Relaxed structures from a DFT study of these cases:
- H2O adsorbed on a full inhibitor layer of trimethoxy(propyl)silane (bound by Si(nPr)(OMe)3 → SiC5H13O2* + CH2O* + ½ H2; 2.0 per nm²) on bare Mo(110)
- the reaction C5H13O2Si* + H2O → C5H14O2Si + OH* at a full inhibitor layer of trimethoxy(propyl)silane (bound by Si(nPr)(OMe)3 → SiC5H13O2* + CH2O* + ½ H2; 2.0 per nm²) on bare Mo(110)
- the reaction C5H13O2Si* + H2O → C5H14O3Si + H* at a full inhibitor layer of trimethoxy(propyl)silane (bound by Si(nPr)(OMe)3 → SiC5H13O2* + CH2O* + ½ H2; 2.0 per nm²) on bare Mo(110)

They can include metastable forms and reference structures, such as a clean host or a free molecule. Learned potentials proposed many of the starting structures, and made any amorphous part.

A slab (C13H33Mo88O8Si2), relaxed in r2SCAN+rVV10 with the first 44 atoms held:
144
Lattice="12.9631 0 0 -6.1003 11.8623 0 0 0 27.5" pbc="T T F"
Mo 6.482 0 6
Mo 9.15 0.539 6
Mo 11.819 1.078 6
Mo 1.525 1.618 6
Mo 4.194 2.157 6
Mo 6.863 2.696 6
Mo 9.532 3.235 6
Mo -0.762 3.774 6
Mo 1.906 4.314 6
Mo 4.575 4.853 6
Mo 7.244 5.392 6
Mo -3.05 5.931 6
Mo -0.381 6.47 6
Mo 2.288 7.01 6
Mo 4.957 7.549 6
Mo 7.625 8.088 6
Mo -2.669 8.627 6
Mo 0 9.166 6
Mo 2.669 9.706 6
Mo 5.338 10.245 6
Mo -4.957 10.784 6
Mo -2.288 11.323 6
Mo 0 0 8.223
Mo 2.669 0.539 8.223
Mo 5.338 1.078 8.223
Mo 8.007 1.618 8.223
Mo 10.676 2.157 8.223
Mo 0.381 2.696 8.223
Mo 3.05 3.235 8.223
Mo 5.719 3.774 8.223
Mo 8.388 4.314 8.223
Mo -1.906 4.853 8.223
Mo 0.763 5.392 8.223
Mo 3.431 5.931 8.223
Mo 6.1 6.47 8.223
Mo 8.769 7.01 8.223
Mo -1.525 7.549 8.223
Mo 1.144 8.088 8.223
Mo 3.813 8.627 8.223
Mo 6.482 9.166 8.223
Mo -3.813 9.706 8.223
Mo -1.144 10.245 8.223
Mo 1.525 10.784 8.223
Mo 4.194 11.323 8.223
Mo 1.517 1.615 10.442
Mo 6.88 2.684 10.443
Mo -0.368 6.485 10.406
Mo 2.275 7.008 10.446
Mo 7.645 8.102 10.442
Mo -2.655 8.626 10.45
Mo 2.677 9.718 10.445
Mo -4.988 10.782 10.429
Mo -2.293 11.318 10.44
Mo 6.482 0.016 10.482
Mo 9.14 0.52 10.487
Mo 11.794 1.064 10.468
Mo 4.209 2.154 10.47
Mo 9.513 3.215 10.46
Mo -0.76 3.772 10.457
Mo 1.922 4.312 10.479
Mo 4.549 4.875 10.474
Mo 7.24 5.394 10.469
Mo -3.049 5.938 10.456
Mo 4.969 7.535 10.462
Mo 0.019 9.195 10.472
Mo 5.327 10.235 10.46
Mo 0.006 0.028 12.539
Mo 5.253 1.129 12.536
Mo 2.632 0.554 12.584
Mo 10.68 2.157 12.58
Mo 2.972 3.178 12.648
Mo 8.431 4.332 12.578
Mo -1.924 4.791 12.572
Mo 0.701 5.419 12.569
Mo 6.212 6.519 12.573
Mo -1.477 7.545 12.617
Mo 1.139 8.089 12.606
Mo 3.842 8.602 12.563
Mo -3.805 9.755 12.56
Mo 7.997 1.657 12.732
Mo 0.389 2.714 12.661
Mo 5.745 3.762 12.677
Mo 8.82 6.962 12.666
Mo 6.528 9.138 12.689
Mo -1.193 10.167 12.694
Mo 1.502 10.792 12.7
Mo 4.214 11.317 12.737
Mo 3.467 5.895 12.766
O 5.165 5.436 14.009
C 1.427 4.156 14.331
O 2.823 4.417 14.319
O -2.758 7.599 14.264
C -2.534 9.012 14.333
O 0.195 10.609 14.349
C 1.13 9.583 14.504
H 0.886 5.134 14.591
H -3.538 9.511 14.559
H 0.657 8.58 14.688
Si 4.699 9.281 14.813
Si 6.05 2.579 14.924
H 5.36 5.148 14.932
O 6.423 9.295 14.888
O 7.608 1.838 14.95
O 4.432 10.969 15.06
H 3.063 1.99 15.209
H 1.158 3.488 15.16
H -1.931 9.269 15.211
H 1.844 9.803 15.301
H 4.998 0.38 15.383
H 2.583 7.29 15.447
H 6.33 11.735 15.482
H 8.999 0.525 15.662
H 7.869 8.055 15.687
H 11.057 0.919 15.877
C 4.99 1.346 15.907
O 6.106 3.942 15.931
C 7.314 8.96 15.948
C 5.309 11.749 15.882
C 8.063 0.96 15.989
H 7.341 0.159 16.149
H -4.954 9.791 16.09
C 3.545 1.761 16.169
H -3.374 11.63 16.233
H 5.058 7.469 16.291
C 4.288 8.253 16.357
C 2.927 7.558 16.454
H 3.506 2.692 16.748
H 3.632 5.551 16.842
C 2.742 0.667 16.859
H 5.491 1.147 16.866
H 8.205 1.528 16.913
H 2.183 8.249 16.861
H 6.758 8.8 16.872
H 5.307 11.357 16.904
H 1.705 0.972 17.029
C 6.266 3.942 17.343
C 2.975 6.294 17.304
H 4.503 8.803 17.283
H 1.986 5.84 17.398
H 7.298 3.7 17.612
H 6.035 4.942 17.713
H 3.179 0.394 17.824
H 5.591 3.229 17.825
H 3.349 6.502 18.311

A molecule (C5H14O2Si), relaxed in r2SCAN+rVV10:
22
C5H14O2Si
Si 0.47 -0.727 -0.284
C -1.818 1.693 -1.117
C -2.113 0.198 -1.141
C -1.368 -0.583 -0.049
H -2.373 2.22 -1.894
H -2.102 2.127 -0.155
H -0.755 1.892 -1.269
H -3.19 0.043 -1.027
H -1.854 -0.208 -2.124
H -1.574 -0.144 0.935
H -1.745 -1.611 0.005
C 1.24 1.47 1.048
O 1.295 0.685 -0.133
H 2.041 2.209 1.004
H 0.283 1.995 1.125
H 1.377 0.859 1.946
C 2.328 -2.198 0.956
O 0.967 -1.809 0.845
H 2.689 -2.645 0.024
H 2.966 -1.344 1.202
H 2.406 -2.938 1.752
H 0.83 -1.186 -1.649

A slab (C18H47Mo88O10Si3), relaxed in r2SCAN+rVV10 with the first 44 atoms held:
166
Lattice="12.9631 0 0 -6.1003 11.8623 0 0 0 27.5" pbc="T T F"
Mo 6.482 0 6
Mo 9.15 0.539 6
Mo 11.819 1.078 6
Mo 1.525 1.618 6
Mo 4.194 2.157 6
Mo 6.863 2.696 6
Mo 9.532 3.235 6
Mo -0.762 3.774 6
Mo 1.906 4.314 6
Mo 4.575 4.853 6
Mo 7.244 5.392 6
Mo -3.05 5.931 6
Mo -0.381 6.47 6
Mo 2.288 7.01 6
Mo 4.957 7.549 6
Mo 7.625 8.088 6
Mo -2.669 8.627 6
Mo 0 9.166 6
Mo 2.669 9.706 6
Mo 5.338 10.245 6
Mo -4.957 10.784 6
Mo -2.288 11.323 6
Mo 0 0 8.223
Mo 2.669 0.539 8.223
Mo 5.338 1.078 8.223
Mo 8.007 1.618 8.223
Mo 10.676 2.157 8.223
Mo 0.381 2.696 8.223
Mo 3.05 3.235 8.223
Mo 5.719 3.774 8.223
Mo 8.388 4.314 8.223
Mo -1.906 4.853 8.223
Mo 0.763 5.392 8.223
Mo 3.431 5.931 8.223
Mo 6.1 6.47 8.223
Mo 8.769 7.01 8.223
Mo -1.525 7.549 8.223
Mo 1.144 8.088 8.223
Mo 3.813 8.627 8.223
Mo 6.482 9.166 8.223
Mo -3.813 9.706 8.223
Mo -1.144 10.245 8.223
Mo 1.525 10.784 8.223
Mo 4.194 11.323 8.223
Mo 4.196 2.181 10.418
Mo 7.219 5.406 10.434
Mo -0.379 6.483 10.399
Mo 2.668 9.703 10.422
Mo -4.992 10.782 10.448
Mo -2.3 11.31 10.432
Mo 0.402 11.858 10.441
Mo 9.15 0.538 10.505
Mo 11.813 1.071 10.468
Mo 1.513 1.609 10.452
Mo 6.877 2.702 10.477
Mo 9.539 3.213 10.474
Mo -0.763 3.758 10.461
Mo 1.917 4.32 10.451
Mo 4.573 4.855 10.477
Mo 9.905 5.933 10.473
Mo 2.302 7.005 10.457
Mo 4.969 7.553 10.454
Mo 7.64 8.101 10.475
Mo -2.664 8.624 10.451
Mo 0.019 9.183 10.467
Mo 5.333 10.251 10.476
Mo 5.266 1.096 12.477
Mo 0.724 5.428 12.547
Mo 0.006 0.014 12.627
Mo 2.696 0.555 12.567
Mo 0.443 2.726 12.615
Mo 3.039 3.214 12.611
Mo 8.398 4.324 12.614
Mo -1.848 4.877 12.619
Mo 6.122 6.442 12.552
Mo -1.503 7.579 12.611
Mo 1.122 8.096 12.606
Mo 3.85 8.619 12.593
Mo -3.803 9.758 12.577
Mo 4.201 11.303 12.626
Mo 7.99 1.603 12.747
Mo 10.658 2.163 12.683
Mo 5.785 3.815 12.722
Mo 3.476 5.925 12.68
Mo 8.802 6.964 12.681
Mo 6.506 9.125 12.721
Mo -1.189 10.185 12.694
Mo 1.499 10.769 12.686
C 1.535 4.183 14.305
O 2.934 4.458 14.281
O -2.768 7.61 14.288
C -2.521 9.015 14.337
O 0.219 10.583 14.361
H 1.014 5.179 14.535
C 1.126 9.533 14.495
H -3.532 9.538 14.55
H 0.616 8.539 14.655
Si 5.841 1.727 14.793
Si 9.563 4 14.819
H -5.021 11.207 14.802
O 10.311 2.433 14.879
O 5.687 3.417 14.935
O -1.969 4.952 14.859
O 6.378 9.081 14.935
H 0.812 0.838 15.023
O 7.532 1.504 14.998
Si 4.651 8.982 14.963
O -5.745 11.841 14.999
H 1.283 3.557 15.172
H -1.931 9.279 15.222
H 1.854 9.715 15.286
H 3.087 0.995 15.408
H 9.067 0.308 15.633
H -0.725 6.393 15.606
H 2.212 7.355 15.636
H 8.083 8.11 15.551
H 4.595 6.657 15.677
H 11.392 0.947 15.766
H -0.786 2.543 15.778
O 4.221 10.386 15.784
C 11.224 2.013 15.89
C -1.195 5.463 15.933
C 8.144 0.723 16.026
C 7.307 8.755 15.962
C 5.381 4.177 16.097
H 4.322 4.423 16.094
H 5.967 5.092 16.076
H 7.687 5.987 16.078
H -0.419 4.75 16.224
C 4.276 7.571 16.187
C 5.023 0.989 16.33
H -0.889 11.774 16.271
H 1.389 11.764 16.323
C 3.515 1.231 16.396
H 7.755 9.673 16.355
H 3.307 2.296 16.555
C 8.848 4.247 16.553
C 2.797 7.451 16.559
H 7.99 3.576 16.661
H 9.255 6.372 16.695
H -1.831 5.666 16.796
C 8.416 5.684 16.836
H 6.801 8.237 16.775
H 8.349 1.359 16.892
H 10.81 2.214 16.882
H 2.652 5.323 16.944
H 5.634 3.606 16.994
H 2.462 8.376 17.042
H 4.873 7.637 17.107
C 4.646 10.629 17.113
H 5.705 10.91 17.142
H 5.507 1.341 17.251
H 9.582 3.93 17.306
H -3.124 11.193 17.278
C 2.821 0.397 17.466
H 1.743 0.578 17.49
C 2.475 6.267 17.464
H 4.059 11.454 17.523
H 1.427 6.281 17.776
H 4.495 9.753 17.753
C 7.839 5.861 18.236
H 6.96 5.229 18.381
H 3.092 6.274 18.367
H 7.544 6.895 18.432
H 3.221 0.617 18.459
H 8.573 5.579 18.996

A slab (C18H47Mo88O10Si3), relaxed in r2SCAN+rVV10 with the first 44 atoms held:
166
Lattice="12.9631 0 0 -6.1003 11.8623 0 0 0 27.5" pbc="T T F"
Mo 6.482 0 6
Mo 9.15 0.539 6
Mo 11.819 1.078 6
Mo 1.525 1.618 6
Mo 4.194 2.157 6
Mo 6.863 2.696 6
Mo 9.532 3.235 6
Mo -0.762 3.774 6
Mo 1.906 4.314 6
Mo 4.575 4.853 6
Mo 7.244 5.392 6
Mo -3.05 5.931 6
Mo -0.381 6.47 6
Mo 2.288 7.01 6
Mo 4.957 7.549 6
Mo 7.625 8.088 6
Mo -2.669 8.627 6
Mo 0 9.166 6
Mo 2.669 9.706 6
Mo 5.338 10.245 6
Mo -4.957 10.784 6
Mo -2.288 11.323 6
Mo 0 0 8.223
Mo 2.669 0.539 8.223
Mo 5.338 1.078 8.223
Mo 8.007 1.618 8.223
Mo 10.676 2.157 8.223
Mo 0.381 2.696 8.223
Mo 3.05 3.235 8.223
Mo 5.719 3.774 8.223
Mo 8.388 4.314 8.223
Mo -1.906 4.853 8.223
Mo 0.763 5.392 8.223
Mo 3.431 5.931 8.223
Mo 6.1 6.47 8.223
Mo 8.769 7.01 8.223
Mo -1.525 7.549 8.223
Mo 1.144 8.088 8.223
Mo 3.813 8.627 8.223
Mo 6.482 9.166 8.223
Mo -3.813 9.706 8.223
Mo -1.144 10.245 8.223
Mo 1.525 10.784 8.223
Mo 4.194 11.323 8.223
Mo 4.192 2.18 10.418
Mo 7.216 5.405 10.436
Mo -0.381 6.486 10.394
Mo -2.665 8.628 10.449
Mo 2.67 9.703 10.419
Mo -4.988 10.786 10.444
Mo -2.298 11.314 10.429
Mo 0.403 11.859 10.442
Mo 9.15 0.539 10.503
Mo 11.816 1.074 10.471
Mo 1.512 1.607 10.459
Mo 6.874 2.701 10.48
Mo 9.539 3.212 10.476
Mo -0.764 3.758 10.463
Mo 1.915 4.32 10.452
Mo 4.572 4.856 10.479
Mo 9.904 5.932 10.475
Mo 2.304 7.008 10.459
Mo 4.967 7.553 10.457
Mo 7.639 8.095 10.467
Mo 0.018 9.185 10.466
Mo 5.336 10.254 10.475
Mo 5.257 1.089 12.48
Mo 0.714 5.433 12.542
Mo -3.801 9.756 12.549
Mo 2.682 0.561 12.584
Mo 0.437 2.725 12.623
Mo 3.039 3.22 12.61
Mo 8.393 4.32 12.616
Mo -1.854 4.881 12.621
Mo 6.113 6.432 12.56
Mo -1.498 7.577 12.609
Mo 1.122 8.098 12.602
Mo 3.85 8.626 12.61
Mo 4.198 11.306 12.606
Mo 0.025 0.01 12.657
Mo 7.988 1.606 12.748
Mo 10.658 2.167 12.696
Mo 5.781 3.804 12.724
Mo 3.473 5.929 12.681
Mo 8.809 6.969 12.668
Mo 6.528 9.117 12.685
Mo -1.187 10.191 12.694
Mo 1.498 10.772 12.684
C 1.51 4.212 14.29
O 2.91 4.475 14.279
O -2.772 7.653 14.276
C -2.54 9.065 14.336
O 0.24 10.57 14.371
H 0.996 5.213 14.523
C 1.146 9.519 14.491
H -3.542 9.576 14.561
H 0.64 8.526 14.663
Si 5.826 1.667 14.813
Si 9.54 4.044 14.822
O 10.329 2.492 14.942
O 5.638 3.358 14.928
O -1.999 5.006 14.869
O 6.403 8.868 14.883
O 7.539 1.494 14.989
Si 4.685 8.97 14.97
O 6.928 11.675 14.953
H 1.245 3.581 15.147
H 0.104 0.745 15.198
H -1.934 9.324 15.212
H 1.881 9.699 15.277
H 6.048 11.334 15.252
H 3.266 0.235 15.476
H 9.159 0.384 15.552
H -0.686 2.542 15.632
H 2.274 7.21 15.591
H 8.174 8.173 15.642
H -0.853 6.498 15.675
O 4.578 10.487 15.792
H 3.04 2.687 15.924
C -1.225 5.507 15.946
H 4.7 6.761 15.904
C 8.225 0.736 15.983
C 11.277 2.233 15.962
H 4.362 4.548 15.999
H 6.07 5.038 16.015
C 7.344 8.807 15.951
C 5.387 4.192 16.052
H 7.687 6.077 16.076
H 11.268 1.166 16.182
H -0.377 4.849 16.152
H 7.71 9.81 16.18
C 4.246 7.677 16.3
H 1.532 11.736 16.291
C 3.606 0.663 16.432
C 5.124 0.855 16.376
H -0.505 11.73 16.382
C 8.789 4.294 16.544
H 7.91 3.645 16.61
C 2.76 7.418 16.553
H 1.766 1.775 16.747
C 2.846 1.951 16.706
H 9.255 6.401 16.73
H -1.835 5.586 16.847
C 8.392 5.738 16.842
H 6.867 8.371 16.831
H 8.426 1.37 16.854
H 11.032 2.774 16.879
H 2.279 8.322 16.944
H 5.541 3.634 16.979
H 2.814 5.314 17.09
C 4.456 10.588 17.206
H -2.741 11.785 17.202
H 5.476 1.371 17.281
H 9.478 3.943 17.324
H 4.753 7.883 17.253
C 2.482 6.265 17.511
H 4.204 11.618 17.465
H 3.663 9.939 17.583
H 3.144 2.39 17.663
H 1.412 6.176 17.721
H 5.392 10.322 17.709
C 7.795 5.906 18.234
H 6.887 5.308 18.348
H 7.539 6.947 18.448
H 2.997 6.407 18.466
H 8.502 5.577 19

A slab (C18H45Mo88O9Si3), relaxed in r2SCAN+rVV10 with the first 44 atoms held:
163
Lattice="12.9631 0 0 -6.1003 11.8623 0 0 0 27.5" pbc="T T F"
Mo 6.482 0 6
Mo 9.15 0.539 6
Mo 11.819 1.078 6
Mo 1.525 1.618 6
Mo 4.194 2.157 6
Mo 6.863 2.696 6
Mo 9.532 3.235 6
Mo -0.762 3.774 6
Mo 1.906 4.314 6
Mo 4.575 4.853 6
Mo 7.244 5.392 6
Mo -3.05 5.931 6
Mo -0.381 6.47 6
Mo 2.288 7.01 6
Mo 4.957 7.549 6
Mo 7.625 8.088 6
Mo -2.669 8.627 6
Mo 0 9.166 6
Mo 2.669 9.706 6
Mo 5.338 10.245 6
Mo -4.957 10.784 6
Mo -2.288 11.323 6
Mo 0 0 8.223
Mo 2.669 0.539 8.223
Mo 5.338 1.078 8.223
Mo 8.007 1.618 8.223
Mo 10.676 2.157 8.223
Mo 0.381 2.696 8.223
Mo 3.05 3.235 8.223
Mo 5.719 3.774 8.223
Mo 8.388 4.314 8.223
Mo -1.906 4.853 8.223
Mo 0.763 5.392 8.223
Mo 3.431 5.931 8.223
Mo 6.1 6.47 8.223
Mo 8.769 7.01 8.223
Mo -1.525 7.549 8.223
Mo 1.144 8.088 8.223
Mo 3.813 8.627 8.223
Mo 6.482 9.166 8.223
Mo -3.813 9.706 8.223
Mo -1.144 10.245 8.223
Mo 1.525 10.784 8.223
Mo 4.194 11.323 8.223
Mo 4.194 2.177 10.422
Mo 7.219 5.405 10.437
Mo -0.38 6.485 10.392
Mo 2.668 9.704 10.426
Mo -4.991 10.785 10.442
Mo -2.301 11.314 10.434
Mo 0.403 11.858 10.444
Mo 9.15 0.537 10.503
Mo 11.817 1.069 10.469
Mo 1.522 1.618 10.453
Mo 6.875 2.699 10.482
Mo 9.537 3.211 10.476
Mo -0.763 3.758 10.463
Mo 1.917 4.32 10.456
Mo 4.576 4.855 10.479
Mo 9.904 5.934 10.472
Mo 2.304 7.008 10.456
Mo 4.972 7.553 10.458
Mo 7.64 8.101 10.477
Mo -2.664 8.625 10.455
Mo 0.015 9.184 10.465
Mo 5.326 10.244 10.465
Mo 5.255 1.088 12.482
Mo 0.722 5.43 12.539
Mo 0.015 0.019 12.557
Mo 2.663 0.558 12.599
Mo 0.446 2.715 12.634
Mo 3.044 3.218 12.609
Mo 8.404 4.319 12.615
Mo -1.848 4.881 12.614
Mo 6.123 6.44 12.557
Mo -1.502 7.573 12.602
Mo 1.122 8.094 12.601
Mo 3.856 8.622 12.597
Mo -3.814 9.779 12.575
Mo 4.21 11.309 12.63
Mo 10.663 2.152 12.687
Mo 5.789 3.809 12.727
Mo 3.477 5.928 12.68
Mo 8.8 6.969 12.68
Mo 6.509 9.151 12.723
Mo -1.188 10.189 12.693
Mo 1.499 10.77 12.684
Mo 7.982 1.598 12.755
C 1.519 4.205 14.288
O 2.92 4.474 14.275
O -2.77 7.638 14.271
C -2.539 9.049 14.336
O 0.234 10.561 14.364
H 1.004 5.201 14.528
C 1.139 9.508 14.488
H 0.625 8.514 14.649
H -3.534 9.556 14.58
Si 5.827 1.671 14.813
Si 9.602 4.01 14.813
O 10.361 2.445 14.886
O 5.629 3.358 14.93
O -1.929 4.958 14.857
O 6.375 9.052 14.92
O 7.539 1.511 14.99
Si 4.654 8.982 14.975
H 1.255 3.562 15.136
H -1.916 9.305 15.2
H 1.869 9.683 15.278
H 3.29 0.195 15.454
H 9.189 0.491 15.627
H -0.776 6.472 15.614
H 11.563 1.001 15.691
H 4.635 6.667 15.683
H 2.241 7.327 15.691
H -0.729 2.643 15.764
H 8.096 8.408 15.839
O 4.233 10.39 15.795
C 11.321 2.05 15.867
H 3.048 2.652 15.894
C -1.183 5.509 15.932
H 7.738 6.068 15.94
C 8.208 0.76 16.001
H 6.075 5.04 16.009
C 7.302 9.141 15.992
H 7.731 10.148 16.019
C 5.423 4.173 16.078
H 4.386 4.496 16.098
H -0.362 4.844 16.21
C 4.31 7.572 16.205
H 1.561 11.706 16.228
C 3.613 0.632 16.411
C 5.127 0.845 16.37
H -0.485 11.729 16.382
C 8.858 4.321 16.523
H 7.99 3.666 16.643
H 9.298 6.444 16.579
C 2.84 7.429 16.605
H 1.753 1.723 16.659
C 2.831 1.911 16.666
C 8.442 5.78 16.731
H -1.824 5.659 16.801
H 8.297 1.368 16.908
H 10.905 2.176 16.871
H 6.798 8.933 16.938
H 5.653 3.609 16.986
H 2.716 5.297 16.986
H 4.938 7.647 17.105
H 2.498 8.349 17.094
C 4.503 10.626 17.164
H -2.733 11.754 17.182
H 5.462 1.368 17.277
H 9.575 4.026 17.302
H 5.513 11.027 17.305
C 2.549 6.239 17.513
H 3.788 11.36 17.546
H 3.094 2.348 17.634
H 4.405 9.715 17.762
H 1.51 6.246 17.854
C 7.834 6.036 18.105
H 7.558 7.085 18.235
H 6.936 5.433 18.259
H 3.191 6.246 18.399
H 8.542 5.778 18.897

A slab (C13H33Mo88O7Si2), relaxed in r2SCAN+rVV10 with the first 44 atoms held:
143
Lattice="12.9631 0 0 -6.1003 11.8623 0 0 0 27.5" pbc="T T F"
Mo 6.482 0 6
Mo 9.15 0.539 6
Mo 11.819 1.078 6
Mo 1.525 1.618 6
Mo 4.194 2.157 6
Mo 6.863 2.696 6
Mo 9.532 3.235 6
Mo -0.762 3.774 6
Mo 1.906 4.314 6
Mo 4.575 4.853 6
Mo 7.244 5.392 6
Mo -3.05 5.931 6
Mo -0.381 6.47 6
Mo 2.288 7.01 6
Mo 4.957 7.549 6
Mo 7.625 8.088 6
Mo -2.669 8.627 6
Mo 0 9.166 6
Mo 2.669 9.706 6
Mo 5.338 10.245 6
Mo -4.957 10.784 6
Mo -2.288 11.323 6
Mo 0 0 8.223
Mo 2.669 0.539 8.223
Mo 5.338 1.078 8.223
Mo 8.007 1.618 8.223
Mo 10.676 2.157 8.223
Mo 0.381 2.696 8.223
Mo 3.05 3.235 8.223
Mo 5.719 3.774 8.223
Mo 8.388 4.314 8.223
Mo -1.906 4.853 8.223
Mo 0.763 5.392 8.223
Mo 3.431 5.931 8.223
Mo 6.1 6.47 8.223
Mo 8.769 7.01 8.223
Mo -1.525 7.549 8.223
Mo 1.144 8.088 8.223
Mo 3.813 8.627 8.223
Mo 6.482 9.166 8.223
Mo -3.813 9.706 8.223
Mo -1.144 10.245 8.223
Mo 1.525 10.784 8.223
Mo 4.194 11.323 8.223
Mo 4.191 2.174 10.439
Mo 9.902 5.944 10.443
Mo -0.375 6.481 10.404
Mo -2.658 8.639 10.449
Mo 2.657 9.709 10.406
Mo -4.981 10.795 10.433
Mo -2.29 11.321 10.448
Mo 6.488 0.001 10.461
Mo 9.145 0.517 10.481
Mo 11.81 1.073 10.47
Mo 1.529 1.617 10.459
Mo 6.864 2.69 10.459
Mo 9.512 3.215 10.45
Mo -0.756 3.775 10.466
Mo 1.91 4.319 10.484
Mo 4.581 4.863 10.488
Mo 7.243 5.392 10.46
Mo 2.285 6.987 10.462
Mo 4.979 7.539 10.458
Mo 7.629 8.103 10.485
Mo 0.018 9.183 10.473
Mo 5.326 10.247 10.465
Mo 5.281 1.116 12.542
Mo 3.813 8.603 12.526
Mo 2.665 0.574 12.598
Mo 10.679 2.118 12.575
Mo 3.036 3.245 12.63
Mo 8.429 4.336 12.561
Mo -1.941 4.786 12.569
Mo 0.673 5.396 12.639
Mo 6.107 6.491 12.634
Mo 8.848 6.959 12.628
Mo -1.478 7.554 12.604
Mo 1.11 8.079 12.609
Mo -3.809 9.775 12.59
Mo 4.223 11.286 12.65
Mo -6.099 11.859 12.576
Mo 8.032 1.61 12.71
Mo 0.424 2.686 12.69
Mo 5.805 3.812 12.682
Mo 3.484 5.942 12.683
Mo 6.547 9.167 12.671
Mo -1.189 10.189 12.712
Mo 1.504 10.775 12.693
H -0.523 4.194 13.666
O 3.075 4.519 14.319
O -2.752 7.625 14.253
C 1.701 4.282 14.364
C -2.559 9.042 14.354
O 0.249 10.576 14.376
C 1.153 9.52 14.492
H 1.157 5.258 14.623
H -3.565 9.513 14.624
O 6.254 8.073 14.662
H 0.64 8.528 14.658
Si 6.069 1.859 14.812
O 7.8 1.763 14.897
O 5.868 3.56 14.939
Si 4.546 8.466 14.902
H 1.414 3.591 15.165
H -1.921 9.289 15.209
H 1.892 9.686 15.279
H 8.126 7.633 15.416
H 3.644 0.331 15.652
H 9.651 1.398 15.687
H 7.685 4.262 15.681
H 6.324 5.405 15.693
C 7.212 8.13 15.741
O 4.517 9.946 15.688
H 8.511 0.044 15.829
H 4.283 6.191 15.758
H 1.965 7.105 15.761
C 8.612 1.131 15.889
C 6.608 4.367 15.855
H 3.434 2.83 16.002
H 7.42 9.173 15.987
C 4.067 7.17 16.204
C 5.517 1.06 16.43
H 6.052 0.105 16.464
C 4.011 0.82 16.565
C 2.605 7.173 16.649
H 6.802 7.617 16.613
H 2.162 1.927 16.841
C 3.238 2.109 16.799
H 8.32 1.482 16.882
H 6.361 4.073 16.88
H 2.512 5.064 17.111
H 4.711 7.244 17.091
H 2.355 8.127 17.13
C 4.757 10.237 17.052
H 5.721 10.744 17.163
H 5.877 1.658 17.279
H 3.823 0.121 17.388
H 3.974 10.906 17.421
C 2.279 6.019 17.588
H 3.537 2.575 17.743
H 4.758 9.337 17.675
H 1.222 6.009 17.868
H 2.87 6.081 18.506

A molecule (C5H14O3Si), relaxed in r2SCAN+rVV10:
23
C5H14O3Si
Si 0.401 0.694 -0.047
C -0.975 -1.794 1.838
C -1.3 -0.318 2.036
C -1.267 0.489 0.731
H -1.028 -2.341 2.78
H -1.683 -2.258 1.146
H 0.027 -1.93 1.426
H -2.291 -0.227 2.49
H -0.596 0.12 2.749
H -1.95 0.048 -0.004
H -1.645 1.503 0.905
C 1.254 2.246 -2.052
O 0.179 1.772 -1.254
H 1.788 1.421 -2.532
H 0.842 2.894 -2.825
H 1.963 2.82 -1.45
C 0.467 -1.448 -1.662
O 1.08 -0.682 -0.637
H 1.214 -2.125 -2.077
H -0.359 -2.043 -1.261
H 0.084 -0.81 -2.465
O 1.492 1.237 1.045
H 2.304 0.733 1.119
